Relaxed structures from a DFT study of H on O's site in a stack of orthorhombic Hf0.5Zr0.5O2 between TiN(111) electrodes with 5.6 more O per nm²

They can include metastable forms and reference structures, such as a clean host or a free molecule. Learned potentials proposed many of the starting structures, and made any amorphous part.

A periodic cell (HHf36N60O161Ti80Zr36), relaxed in r2SCAN:
374
Lattice="15.1531 0 0 0 10.5307 0 -0.4786 1.3889 25.1728" pbc="T T T"
Ti 1.752 2.495 0.04
Ti 10.702 2.478 0.01
Ti 9.181 5.059 0.02
Ti 12.301 5.22 0.035
Ti 1.703 7.766 0.045
Ti 4.682 7.837 0.008
Ti 7.748 7.775 0.003
Ti 10.772 7.778 0.03
Ti 9.234 10.318 0.038
Ti 3.177 10.353 0.049
Ti 6.213 10.392 -0.001
Ti 3.227 5.104 0.064
N 12.271 3.441 1.023
N 10.744 0.742 1.121
N 1.682 0.76 1.137
N 4.707 0.772 1.099
N 7.718 0.758 1.086
N 13.797 0.822 1.069
N 9.195 3.34 1.137
N 0.2 3.423 1.083
N 6.227 3.398 1.091
N 1.674 6.014 1.122
N 7.715 6.023 1.119
N 10.753 5.982 1.081
N 4.71 6.054 1.134
N 13.799 6.066 1.121
N 0.148 8.689 1.078
N 6.221 8.676 1.118
N 12.296 8.702 1.094
N 3.209 3.39 1.17
N 3.191 8.643 1.167
N 9.245 8.609 1.154
Ti 3.191 1.644 2.304
Ti 9.223 1.627 2.279
Ti 0.143 1.652 2.288
Ti 6.226 1.652 2.28
Ti 12.29 1.678 2.266
Ti 1.672 4.29 2.315
Ti 4.714 4.264 2.329
Ti 7.698 4.26 2.307
Ti 10.777 4.276 2.303
Ti 13.8 4.29 2.251
Ti 0.138 6.925 2.293
Ti 3.208 6.926 2.323
Ti 6.217 6.92 2.306
Ti 9.246 6.894 2.3
Ti 12.29 6.935 2.299
Ti 4.698 9.535 2.325
Ti 7.725 9.526 2.321
Ti 10.752 9.537 2.297
Ti 1.687 9.552 2.302
Ti 13.797 9.579 2.274
N 1.669 2.535 3.54
N 10.757 2.525 3.527
N 13.794 2.545 3.517
N 9.234 5.133 3.545
N 0.152 5.17 3.531
N 12.279 5.169 3.525
N 1.661 7.797 3.539
N 10.767 7.786 3.544
N 13.794 7.811 3.528
N 0.152 10.439 3.532
N 12.282 10.443 3.518
N 4.713 2.511 3.557
N 7.724 2.501 3.558
N 6.214 5.138 3.562
N 3.19 5.161 3.558
N 4.71 7.785 3.573
N 7.732 7.767 3.571
N 3.191 10.427 3.556
N 6.215 10.409 3.557
N 9.234 10.408 3.553
Ti 7.711 0.737 4.812
Ti 1.656 0.791 4.785
Ti 4.711 0.765 4.804
Ti 10.756 0.777 4.78
Ti 13.795 0.78 4.773
Ti 0.145 3.418 4.778
Ti 3.184 3.406 4.803
Ti 6.229 3.361 4.824
Ti 9.246 3.399 4.782
Ti 12.289 3.423 4.768
Ti 4.71 6.026 4.806
Ti 7.715 6.002 4.818
Ti 10.747 6.032 4.786
Ti 13.796 6.038 4.779
Ti 1.658 6.055 4.791
Ti 6.227 8.63 4.83
Ti 0.143 8.681 4.781
Ti 3.18 8.67 4.804
Ti 9.246 8.662 4.797
Ti 12.292 8.688 4.769
N 3.185 1.674 5.949
N 12.28 1.679 5.948
N 10.756 4.308 5.936
N 10.761 9.579 5.932
N 6.206 1.6 6.027
N 9.255 1.631 5.975
N 0.156 1.661 5.982
N 7.735 4.226 6.036
N 1.659 4.303 5.957
N 4.689 4.26 5.989
N 13.782 4.301 5.975
N 0.156 6.925 5.976
N 3.186 6.943 5.961
N 6.207 6.865 6.027
N 9.258 6.895 5.981
N 12.281 6.942 5.955
N 4.686 9.53 5.989
N 7.738 9.493 6.036
N 1.663 9.573 5.958
N 13.783 9.572 5.968
Ti 1.712 2.556 7.05
Ti 10.78 2.585 7.034
Ti 3.156 5.207 7.049
Ti 12.222 5.187 7.037
Ti 10.787 7.857 7.038
Ti 3.161 10.479 7.05
Ti 12.225 10.455 7.029
Ti 7.739 2.429 7.104
Ti 4.671 2.528 7.093
Ti 13.787 2.559 7.055
Ti 6.196 5.088 7.102
Ti 0.16 5.175 7.066
Ti 9.267 5.157 7.088
Ti 7.742 7.691 7.108
Ti 1.698 7.825 7.055
Ti 4.678 7.797 7.095
Ti 13.797 7.827 7.06
Ti 0.16 10.432 7.065
Ti 6.203 10.351 7.104
Ti 9.271 10.425 7.086
O 1.641 0.834 8.344
O 10.761 0.849 8.27
O 3.178 3.478 8.289
O 12.302 3.474 8.333
O 1.641 6.097 8.348
O 10.754 6.133 8.283
O 3.18 8.746 8.288
O 12.314 8.755 8.309
O 4.571 0.622 8.528
O 7.568 0.614 8.515
O 13.978 0.798 8.527
O 6.351 3.228 8.51
O 9.365 3.255 8.519
O -0.028 3.425 8.525
O 4.566 5.89 8.522
O 7.561 5.872 8.504
O 13.984 6.062 8.536
O 6.368 8.507 8.527
O 9.367 8.513 8.516
O -0.028 8.695 8.538
Hf 0.468 1.77 9.785
Hf 13.46 4.411 9.785
Hf 0.463 7.03 9.794
Hf 13.461 9.67 9.778
Hf 5.864 1.557 9.889
Hf 8.042 4.187 9.867
Hf 5.853 6.815 9.888
Hf 8.021 9.454 9.852
Hf 10.618 1.945 9.998
Hf 3.291 4.582 10.019
Hf 10.583 7.192 10.024
Hf 3.3 9.846 10.018
O 1.836 3.179 10.65
O 12.08 5.786 10.614
O 12.091 11.078 10.628
O 9.245 5.743 10.722
O 1.835 8.444 10.651
O 9.307 11.063 10.749
O 4.6 3.133 10.78
O 4.609 8.409 10.783
O 12.014 8.527 10.824
O 1.906 0.634 10.877
O 7.236 2.572 10.912
O 12.02 3.255 10.862
O 6.637 5.175 10.879
O 1.895 5.896 10.881
O 7.224 7.819 10.929
O 6.69 10.474 10.928
O 14.512 3.18 11.136
O 14.502 8.437 11.148
O 14.569 11.07 11.138
O 14.558 5.816 11.163
O 9.435 8.635 11.194
O 4.437 0.67 11.257
O 9.487 3.3 11.252
O 4.421 5.943 11.254
Zr 3.066 2.117 12.093
Zr 10.858 4.695 12.092
Zr 3.068 7.386 12.097
Zr 10.852 10.015 12.06
Zr 13.043 1.913 12.153
Zr 0.888 4.555 12.185
Zr 13.033 7.204 12.167
Zr 0.896 9.823 12.176
O 10.669 6.814 12.262
Zr 8.445 1.692 12.407
Zr 5.454 4.342 12.419
Zr 8.463 7.02 12.418
Zr 5.447 9.62 12.439
O 1.646 3.066 13.446
O 6.872 3.125 13.423
O 11.82 3.202 13.411
O 12.394 5.642 13.388
O 7.065 5.773 13.396
O 2.116 5.855 13.444
O 6.895 8.399 13.428
O 11.898 8.542 13.422
O 7.017 11.026 13.438
O 12.286 10.987 13.427
O 1.642 8.338 13.451
O 2.1 11.113 13.451
O 4.311 2.675 13.691
O 4.327 7.944 13.689
O 9.599 10.547 13.661
O 9.647 5.218 13.756
O 14.19 2.446 13.887
O -0.2 5.063 13.941
O 14.194 7.703 13.885
O -0.248 10.358 13.89
O 9.212 2.58 14.075
O 4.701 5.248 14.093
O 9.206 7.874 14.125
O 4.672 10.518 14.106
Hf 10.904 1.607 14.627
Hf 10.93 6.874 14.579
Hf 0.706 1.567 14.717
Hf 5.814 1.64 14.722
Hf 3.013 4.247 14.665
Hf 13.246 4.186 14.683
Hf 8.088 4.254 14.704
Hf 0.712 6.833 14.714
Hf 5.842 6.901 14.713
Hf 3.001 9.507 14.68
Hf 8.091 9.543 14.723
Hf 13.24 9.495 14.698
O 11.849 2.961 15.915
O 7.127 5.646 15.949
O 12.178 5.603 15.865
O 11.84 8.233 15.905
O 12.18 10.862 15.938
O 1.737 2.955 15.967
O 6.773 3.018 15.963
O 2.085 5.591 15.98
O 1.744 8.216 15.975
O 6.786 8.284 15.981
O 2.068 10.854 15.99
O 7.12 10.92 15.968
O 9.824 6.367 16.344
O 9.807 1.081 16.37
O 4.104 3.715 16.4
O 4.107 8.983 16.405
O 14.24 8.959 16.443
O 14.835 1.043 16.456
O 4.77 1.14 16.503
O 14.219 3.689 16.467
O 9.133 3.753 16.455
O -0.3 6.315 16.458
O 4.776 6.412 16.477
O 9.129 9.045 16.488
Zr 13.182 1.937 17.242
Zr 8.175 1.974 17.228
Zr 5.733 4.611 17.243
Zr 10.811 4.606 17.18
Zr 8.213 7.227 17.243
Zr 13.196 7.222 17.197
Zr 5.743 9.861 17.25
Zr 10.802 9.868 17.239
Zr 3.103 1.967 17.291
Zr 0.714 4.576 17.275
Zr 3.115 7.228 17.285
Zr 0.705 9.85 17.308
O 12.176 5.874 18.428
O 11.816 3.243 18.475
O 6.791 3.278 18.503
O 7.12 5.908 18.506
O 11.841 8.504 18.471
O 7.135 11.16 18.511
O 12.158 11.152 18.547
O 1.747 3.282 18.586
O 2.067 5.904 18.573
O 1.762 8.546 18.587
O 6.781 8.543 18.569
O 2.054 11.185 18.587
O 14.245 2.552 18.949
O 9.763 5.22 18.888
O 14.241 7.86 18.936
O 4.13 2.607 19.023
O 9.175 2.569 18.965
O -0.332 5.212 18.983
O 4.702 5.222 18.977
O 9.193 7.848 18.966
O 4.144 7.864 19.016
O -0.328 10.47 19.033
O 4.701 10.48 18.97
O 9.78 10.469 18.986
Hf 5.803 1.675 19.739
Hf 13.144 4.286 19.711
Hf 10.873 6.924 19.731
Hf 0.697 1.691 19.84
Hf 10.796 1.683 19.806
Hf 8.144 4.32 19.766
Hf 0.683 6.942 19.782
Hf 5.81 6.94 19.774
Hf 13.146 9.545 19.775
Hf 3.115 9.572 19.843
Hf 8.141 9.571 19.801
Hf 3.085 4.314 19.853
O 12.171 5.628 20.946
O 6.736 3.025 21.035
O 11.798 8.278 21.028
O 11.817 3.006 21.052
O 7.124 5.635 21.065
O 7.101 10.9 21.07
O 12.184 10.95 21.15
O 1.696 3.001 21.183
O 2.065 5.645 21.175
O 1.676 8.269 21.18
O 6.778 8.269 21.184
O 2.11 10.892 21.174
O 9.726 6.294 21.328
O 14.196 3.639 21.356
O 9.179 3.671 21.43
O 4.74 6.331 21.41
O -0.356 6.35 21.421
O 14.151 8.971 21.43
O 4.75 11.571 21.408
O 4.119 8.91 21.549
O 9.185 8.918 21.47
O -0.319 11.555 21.529
O 9.708 11.578 21.453
O 4.11 3.673 21.563
Zr 10.783 9.848 22.232
Zr 3.171 1.951 22.289
Zr 8.109 2.051 22.265
Zr 13.253 2.063 22.347
Zr 10.821 4.683 22.291
Zr 3.148 7.135 22.297
Zr 8.196 7.131 22.265
Zr 0.595 9.809 22.264
Zr 0.453 4.699 22.368
Zr 5.679 4.679 22.437
Zr 5.697 9.94 22.377
Zr 13.233 7.25 22.506
O 11.688 6.255 23.33
H 6.663 3.195 23.392
O 14.04 5.472 23.622
O 11.863 3.171 23.745
O 11.867 8.78 23.7
O -0.295 3.008 23.84
O 9.563 5.256 23.814
O 4.191 5.716 23.847
O 7.053 5.896 23.76
O -0.257 8.379 23.818
O 7.183 10.982 23.783
O 1.425 5.673 23.938
O 5.725 8.473 23.916
O 1.223 10.888 23.938
O 4.224 10.94 23.858
O 13.33 11.149 23.892
O 8.863 2.784 24.021
O 2.697 2.964 23.997
O 8.746 8.175 23.985
O 2.72 8.254 23.979
O 10.259 10.855 23.998
Ti 7.206 3.874 24.987
Ti 13.387 3.97 25.095
Ti -0.334 6.598 25.107
Ti 13.31 9.186 25.102
Ti -0.289 11.864 25.149
Ti 4.22 3.963 25.168
Ti 5.705 6.563 25.165
Ti 11.79 11.85 25.163

A periodic cell (HHf36N60O161Ti80Zr36), relaxed in r2SCAN:
374
Lattice="15.1531 0 0 0 10.5307 0 -0.4786 1.3889 25.1728" pbc="T T T"
Ti 1.734 2.496 0.03
Ti 9.161 5.069 0.019
Ti 6.164 5.185 0.002
Ti 12.283 5.228 0.019
Ti 1.686 7.767 0.045
Ti 4.66 7.842 0.011
Ti 7.724 7.797 0.006
Ti 10.735 7.807 0.023
Ti 3.16 10.35 0.049
Ti 9.197 10.331 0.04
Ti 6.179 10.38 0.028
Ti 3.218 5.099 0.064
N 12.244 3.444 0.998
N 1.663 0.764 1.13
N 4.689 0.772 1.112
N 7.689 0.768 1.113
N 10.716 0.762 1.1
N 13.773 0.831 1.052
N 0.186 3.426 1.074
N 6.19 3.408 1.111
N 1.658 6.013 1.115
N 7.697 6.035 1.123
N 10.736 6.001 1.068
N 4.692 6.061 1.137
N 13.778 6.076 1.115
N 0.13 8.695 1.074
N 6.2 8.667 1.132
N 12.271 8.712 1.081
N 3.191 3.389 1.173
N 9.189 3.369 1.161
N 3.172 8.645 1.171
N 9.219 8.625 1.157
Ti 12.272 1.686 2.249
Ti 13.79 4.301 2.242
Ti 3.173 1.644 2.3
Ti 9.215 1.634 2.295
Ti 0.122 1.659 2.277
Ti 6.197 1.657 2.317
Ti 1.646 4.291 2.309
Ti 4.707 4.266 2.326
Ti 7.681 4.261 2.316
Ti 10.735 4.274 2.287
Ti 0.119 6.933 2.29
Ti 3.189 6.924 2.322
Ti 6.195 6.931 2.312
Ti 9.226 6.911 2.3
Ti 12.27 6.945 2.292
Ti 4.681 9.539 2.328
Ti 7.709 9.539 2.327
Ti 10.732 9.549 2.284
Ti 1.663 9.554 2.297
Ti 13.775 9.586 2.264
N 1.65 2.539 3.534
N 10.741 2.534 3.525
N 13.775 2.551 3.507
N 9.22 5.146 3.549
N 0.135 5.176 3.525
N 12.258 5.175 3.509
N 1.643 7.802 3.537
N 10.749 7.797 3.539
N 13.776 7.818 3.52
N 0.132 10.446 3.526
N 12.263 10.454 3.508
N 4.691 2.517 3.566
N 7.707 2.51 3.568
N 6.196 5.148 3.569
N 3.173 5.164 3.555
N 4.691 7.79 3.578
N 7.714 7.776 3.574
N 3.171 10.433 3.556
N 6.195 10.413 3.568
N 9.219 10.416 3.554
Ti 7.696 0.744 4.824
Ti 1.64 0.799 4.783
Ti 4.692 0.769 4.815
Ti 10.741 0.785 4.779
Ti 13.777 0.786 4.764
Ti 0.125 3.424 4.773
Ti 3.169 3.412 4.797
Ti 6.211 3.374 4.837
Ti 9.229 3.411 4.79
Ti 12.272 3.43 4.757
Ti 4.689 6.032 4.812
Ti 7.7 6.011 4.823
Ti 10.735 6.043 4.786
Ti 13.779 6.044 4.77
Ti 1.643 6.062 4.789
Ti 6.212 8.639 4.837
Ti 0.125 8.69 4.777
Ti 3.163 8.677 4.8
Ti 9.23 8.669 4.795
Ti 12.277 8.697 4.761
N 3.167 1.682 5.95
N 12.265 1.688 5.941
N 10.743 4.317 5.935
N 12.269 6.951 5.949
N 10.748 9.587 5.932
N 6.19 1.608 6.036
N 9.241 1.639 5.976
N 0.138 1.668 5.975
N 7.72 4.233 6.04
N 1.643 4.309 5.952
N 4.671 4.266 5.996
N 13.765 4.307 5.968
N 0.139 6.934 5.972
N 3.168 6.949 5.958
N 6.191 6.873 6.032
N 9.242 6.902 5.979
N 4.669 9.533 5.994
N 7.724 9.5 6.04
N 1.646 9.58 5.955
N 13.767 9.578 5.96
Ti 1.693 2.566 7.045
Ti 10.768 2.591 7.032
Ti 13.772 2.565 7.049
Ti 3.137 5.213 7.048
Ti 12.208 5.193 7.03
Ti 1.685 7.832 7.05
Ti 10.771 7.862 7.034
Ti 12.218 10.464 7.024
Ti 7.728 2.438 7.108
Ti 4.651 2.529 7.097
Ti 6.185 5.097 7.104
Ti 0.144 5.181 7.06
Ti 9.252 5.167 7.088
Ti 7.731 7.705 7.109
Ti 4.658 7.801 7.096
Ti 13.78 7.834 7.053
Ti 0.141 10.441 7.059
Ti 6.186 10.358 7.109
Ti 9.258 10.432 7.085
Ti 3.144 10.485 7.051
O 1.624 0.843 8.336
O 10.75 0.854 8.267
O 3.161 3.483 8.29
O 12.292 3.482 8.329
O 1.626 6.105 8.341
O 10.744 6.138 8.279
O 3.164 8.751 8.29
O 12.304 8.762 8.305
O 4.556 0.626 8.539
O 7.55 0.623 8.53
O 13.966 0.805 8.525
O 6.352 3.233 8.527
O 9.357 3.257 8.523
O -0.037 3.429 8.523
O 4.551 5.893 8.53
O 7.543 5.878 8.516
O 13.976 6.069 8.534
O 6.358 8.514 8.536
O 9.359 8.518 8.516
O -0.039 8.699 8.537
Hf 0.466 1.775 9.782
Hf 13.457 4.413 9.775
Hf 0.462 7.034 9.791
Hf 13.459 9.671 9.769
Hf 5.87 1.555 9.891
Hf 8.032 4.185 9.87
Hf 5.854 6.814 9.887
Hf 8.015 9.455 9.854
Hf 10.612 1.947 9.993
Hf 3.295 4.582 10.018
Hf 10.578 7.193 10.02
Hf 3.305 9.845 10.019
O 12.077 5.787 10.609
O 12.086 11.078 10.622
O 1.837 3.178 10.652
O 9.245 5.74 10.717
O 1.838 8.443 10.654
O 9.306 11.064 10.748
O 4.597 3.133 10.78
O 4.609 8.409 10.787
O 12.013 8.523 10.819
O 1.91 0.634 10.871
O 7.211 2.59 10.945
O 12.017 3.253 10.854
O 6.648 5.19 10.899
O 1.899 5.895 10.875
O 7.216 7.828 10.937
O 6.703 10.485 10.949
O 14.509 3.184 11.134
O 14.501 8.441 11.146
O 14.571 11.071 11.133
O 14.561 5.818 11.158
O 9.432 8.632 11.191
O 4.443 0.667 11.261
O 9.48 3.294 11.251
O 4.426 5.938 11.259
Zr 13.044 1.909 12.14
Zr 3.072 2.114 12.092
Zr 10.855 4.691 12.085
Zr 3.074 7.382 12.096
Zr 10.852 10.011 12.054
Zr 0.893 4.552 12.178
Zr 13.037 7.199 12.154
Zr 0.9 9.82 12.169
O 10.66 6.808 12.263
Zr 8.442 1.684 12.41
Zr 5.466 4.33 12.421
Zr 8.455 7.013 12.414
Zr 5.453 9.617 12.445
O 1.651 3.064 13.444
O 11.825 3.196 13.4
O 12.4 5.634 13.371
O 2.123 5.849 13.439
O 7.077 5.767 13.416
O 1.646 8.335 13.447
O 6.892 8.393 13.438
O 11.901 8.535 13.413
O 12.294 10.978 13.413
O 2.107 11.108 13.447
O 6.868 3.123 13.465
O 7.024 11.024 13.46
O 4.314 2.663 13.698
O 4.329 7.935 13.698
O 9.604 10.535 13.664
O 9.658 5.202 13.763
O 14.196 2.438 13.88
O -0.193 5.06 13.935
O 14.198 7.696 13.88
O -0.239 10.354 13.886
O 9.214 2.572 14.075
O 4.709 5.242 14.093
O 9.204 7.866 14.12
O 4.682 10.515 14.114
Hf 10.907 1.599 14.608
Hf 10.933 6.869 14.56
Hf 0.716 1.563 14.708
Hf 5.821 1.637 14.744
Hf 3.026 4.24 14.66
Hf 8.1 4.246 14.723
Hf 13.254 4.181 14.664
Hf 0.721 6.828 14.705
Hf 5.847 6.89 14.724
Hf 3.012 9.502 14.673
Hf 8.092 9.535 14.728
Hf 13.248 9.487 14.684
O 12.196 5.605 15.846
O 11.855 2.96 15.899
O 11.846 8.229 15.894
O 12.191 10.861 15.919
O 1.75 2.951 15.963
O 6.785 3 16.018
O 2.098 5.588 15.973
O 7.132 5.63 15.968
O 1.752 8.213 15.97
O 6.794 8.27 15.993
O 2.081 10.851 15.986
O 7.126 10.904 15.989
O 9.833 6.352 16.33
O 9.815 1.073 16.363
O 4.12 3.71 16.408
O 4.118 8.977 16.41
O 14.248 8.955 16.435
O -0.302 1.035 16.451
O 4.775 1.128 16.516
O 9.147 3.737 16.466
O 14.228 3.684 16.451
O -0.285 6.31 16.453
O 4.788 6.394 16.494
O 9.142 9.031 16.48
Zr 13.195 1.931 17.214
Zr 10.834 4.597 17.151
Zr 8.228 7.215 17.238
Zr 13.206 7.215 17.179
Zr 10.818 9.854 17.215
Zr 3.111 1.963 17.29
Zr 8.199 1.955 17.254
Zr 0.727 4.569 17.261
Zr 5.749 4.596 17.279
Zr 3.124 7.222 17.276
Zr 0.72 9.839 17.297
Zr 5.747 9.86 17.27
O 12.192 5.861 18.41
O 11.827 3.227 18.456
O 7.135 5.919 18.518
O 11.852 8.491 18.46
O 12.183 11.132 18.521
O 7.136 11.172 18.538
O 1.756 3.269 18.576
O 6.811 3.29 18.605
O 2.083 5.891 18.565
O 1.774 8.533 18.583
O 6.8 8.548 18.583
O 2.068 11.174 18.585
O 14.253 2.537 18.929
O 9.779 5.21 18.856
O 14.252 7.845 18.923
O 9.788 10.463 18.949
O 4.15 2.601 19.027
O 9.2 2.561 18.979
O -0.317 5.198 18.972
O 4.714 5.22 19.003
O 9.213 7.84 18.958
O 4.163 7.867 19.007
O -0.311 10.454 19.027
O 4.72 10.487 19
Hf 13.158 4.272 19.695
Hf 10.894 6.908 19.715
Hf 0.697 1.678 19.826
Hf 5.816 1.684 19.789
Hf 10.844 1.664 19.769
Hf 3.085 4.3 19.846
Hf 8.221 4.326 19.796
Hf 0.692 6.929 19.771
Hf 5.825 6.952 19.768
Hf 13.164 9.527 19.758
Hf 3.125 9.562 19.84
Hf 8.175 9.556 19.803
O 12.167 5.601 20.924
O 11.841 2.979 21.033
O 11.816 8.251 21.02
O 7.099 5.596 21.067
O 7.108 10.864 21.079
O 12.195 10.927 21.126
O 1.702 2.986 21.168
O 6.728 2.99 21.24
O 2.071 5.633 21.164
O 6.8 8.231 21.201
O 1.677 8.257 21.179
O 2.114 10.878 21.172
O 14.212 3.63 21.334
O 9.697 6.236 21.267
O 9.221 3.616 21.434
O -0.351 6.341 21.407
O 4.741 6.334 21.419
O 14.158 8.962 21.42
O 9.727 11.517 21.387
O 4.748 11.564 21.433
O 4.12 8.893 21.548
O 9.217 8.881 21.467
O -0.315 11.545 21.52
O 4.114 3.664 21.563
Zr 8.193 1.932 22.248
Zr 10.818 9.816 22.224
Zr 3.148 1.926 22.281
Zr 13.268 2.061 22.345
Zr 10.844 4.672 22.289
Zr 3.121 7.126 22.312
Zr 8.226 7.098 22.281
Zr 0.595 9.8 22.264
Zr 0.458 4.691 22.36
Zr 5.666 4.741 22.381
Zr 5.688 9.919 22.39
Zr 13.261 7.247 22.513
O 11.697 6.256 23.307
O 14.05 5.462 23.606
O 11.831 3.177 23.726
O 11.844 8.769 23.711
O -0.315 2.995 23.817
O 9.549 5.302 23.774
O 4.205 5.687 23.837
O 7.026 5.834 23.754
O -0.273 8.378 23.809
O 7.159 11.003 23.775
O 1.44 5.683 23.911
O 5.706 8.464 23.921
O 1.21 10.892 23.929
O 4.204 10.935 23.86
O 13.306 11.143 23.877
O 8.669 2.837 23.997
O 2.696 2.957 23.982
H 5.704 3.172 24.027
O 8.712 8.182 23.98
O 2.703 8.261 23.974
O 10.207 10.881 23.953
Ti 13.378 3.985 25.082
Ti -0.356 6.6 25.107
Ti 13.294 9.2 25.104
Ti -0.311 11.865 25.146
Ti 11.764 11.857 25.15
Ti 7.212 3.927 25.158
Ti 10.147 3.892 25.162
Ti 4.198 3.951 25.169
